Relaxed structures from a DFT study of CH2 adsorbed on Si-terminated tetragonal MoSi2(112)

They can include metastable forms and reference structures, such as a clean host or a free molecule. Learned potentials proposed many of the starting structures, and made any amorphous part.

A slab (CH2Mo24Si60), relaxed in rev-vdW-DF2 with the first 48 atoms held:
87
Lattice="12.8556 0 0 -3.222 9.6417 0 0 0 22.5" pbc="T T F"
Si 3.178 3.18 6
Si 9.606 3.18 6
Si -0.039 6.394 6
Si 6.389 6.394 6
Si 3.172 9.608 6
Si 9.6 9.608 6
Si 5.609 2.397 6.673
Si 12.036 2.397 6.673
Si 2.392 5.611 6.673
Si 8.82 5.611 6.673
Si -0.825 8.825 6.673
Si 5.603 8.825 6.673
Mo 1.581 1.583 7.321
Mo 8.009 1.583 7.321
Mo 4.793 4.797 7.321
Mo 11.22 4.797 7.321
Mo 1.576 8.011 7.321
Mo 8.004 8.011 7.321
Si 3.982 0.769 7.968
Si 10.41 0.769 7.968
Si 0.765 3.983 7.968
Si 7.193 3.983 7.968
Si 3.977 7.197 7.968
Si 10.404 7.197 7.968
Si 3.196 3.199 8.641
Si 9.624 3.199 8.641
Si -0.02 6.413 8.641
Si 6.407 6.413 8.641
Si 3.191 9.627 8.641
Si 9.619 9.627 8.641
Mo 5.597 2.385 9.289
Mo 12.024 2.385 9.289
Mo 2.38 5.599 9.289
Mo 8.808 5.599 9.289
Mo -0.836 8.813 9.289
Mo 5.591 8.813 9.289
Si 1.57 1.571 9.937
Si 7.997 1.571 9.937
Si 4.781 4.785 9.937
Si 11.209 4.785 9.937
Si 1.564 7.999 9.937
Si 7.992 7.999 9.937
Si 4 0.787 10.609
Si 10.428 0.787 10.609
Si 0.784 4.001 10.609
Si 7.212 4.001 10.609
Si 3.995 7.215 10.609
Si 10.423 7.215 10.609
Mo 3.186 3.19 11.272
Mo 9.617 3.184 11.26
Mo -0.027 6.397 11.264
Mo 6.399 6.402 11.262
Mo 3.182 9.615 11.264
Mo 9.609 9.62 11.269
Si 5.61 2.403 11.849
Si 2.381 5.615 11.85
Si 5.599 8.83 11.845
Si 12.04 2.412 11.878
Si 8.827 5.613 11.85
Si -0.829 8.839 11.851
Si 1.584 1.572 12.733
Si 8.021 1.567 12.727
Si 4.819 4.783 12.715
Si 11.234 4.767 12.732
Si 1.596 7.997 12.718
Si 8.014 7.988 12.713
Mo 4.026 0.809 13.169
Mo 10.446 0.807 13.166
Mo 0.815 4.032 13.217
Mo 7.24 4.025 13.168
Mo -2.4 7.232 13.17
Mo 4.027 7.245 13.174
Si 0.015 6.351 13.844
Si 3.231 3.131 13.864
Si 9.649 3.139 13.858
Si 6.442 6.358 13.864
Si 9.656 9.522 13.851
Si 3.216 9.572 13.864
Si 5.86 2.287 14.322
Si 2.702 5.479 14.301
Si 9.071 5.492 14.329
Si -0.517 8.668 14.325
Si 5.858 8.717 14.315
Si -0.567 2.11 14.377
C 0.161 3.371 15.434
H -0.507 4.084 15.925
H 1.013 3.081 16.059

A slab (CH2Mo24Si60), relaxed in rev-vdW-DF2 with the first 48 atoms held:
87
Lattice="12.8556 0 0 -3.222 9.6417 0 0 0 22.5" pbc="T T F"
Si 3.178 3.18 6
Si 9.606 3.18 6
Si -0.039 6.394 6
Si 6.389 6.394 6
Si 3.172 9.608 6
Si 9.6 9.608 6
Si 5.609 2.397 6.673
Si 12.036 2.397 6.673
Si 2.392 5.611 6.673
Si 8.82 5.611 6.673
Si -0.825 8.825 6.673
Si 5.603 8.825 6.673
Mo 1.581 1.583 7.321
Mo 8.009 1.583 7.321
Mo 4.793 4.797 7.321
Mo 11.22 4.797 7.321
Mo 1.576 8.011 7.321
Mo 8.004 8.011 7.321
Si 3.982 0.769 7.968
Si 10.41 0.769 7.968
Si 0.765 3.983 7.968
Si 7.193 3.983 7.968
Si 3.977 7.197 7.968
Si 10.404 7.197 7.968
Si 3.196 3.199 8.641
Si 9.624 3.199 8.641
Si -0.02 6.413 8.641
Si 6.407 6.413 8.641
Si 3.191 9.627 8.641
Si 9.619 9.627 8.641
Mo 5.597 2.385 9.289
Mo 12.024 2.385 9.289
Mo 2.38 5.599 9.289
Mo 8.808 5.599 9.289
Mo -0.836 8.813 9.289
Mo 5.591 8.813 9.289
Si 1.57 1.571 9.937
Si 7.997 1.571 9.937
Si 4.781 4.785 9.937
Si 11.209 4.785 9.937
Si 1.564 7.999 9.937
Si 7.992 7.999 9.937
Si 4 0.787 10.609
Si 10.428 0.787 10.609
Si 0.784 4.001 10.609
Si 7.212 4.001 10.609
Si 3.995 7.215 10.609
Si 10.423 7.215 10.609
Mo 3.18 3.191 11.259
Mo 9.623 3.19 11.28
Mo -0.027 6.397 11.259
Mo 6.417 6.424 11.331
Mo 3.177 9.615 11.26
Mo 9.607 9.623 11.261
Si 12.037 2.396 11.848
Si -0.814 8.829 11.842
Si 5.601 2.39 11.855
Si 2.396 5.606 11.851
Si 8.81 5.613 11.89
Si 5.607 8.823 11.854
Si 8.031 8.058 12.638
Si 1.568 1.583 12.729
Si 7.981 1.586 12.721
Si 4.76 4.782 12.721
Si 11.232 4.801 12.702
Si 1.563 8.009 12.725
Mo 7.21 3.985 13.122
Mo 4.014 0.809 13.176
Mo 10.441 0.813 13.177
Mo 0.799 4.022 13.174
Mo -2.398 7.234 13.15
Mo 4.024 7.239 13.18
Si 6.334 0.016 13.854
Si 3.149 3.213 13.863
Si 9.584 3.219 13.875
Si 6.295 6.305 13.941
Si -0.061 6.423 13.857
Si 9.576 9.61 13.863
Si -0.797 2.471 14.325
Si 5.527 2.614 14.347
Si 2.323 5.8 14.334
Si -0.88 8.965 14.314
Si 5.433 9.107 14.309
Si 8.925 5.647 14.382
C 7.521 6.362 15.449
H 7.706 7.335 15.929
H 7.106 5.63 16.16
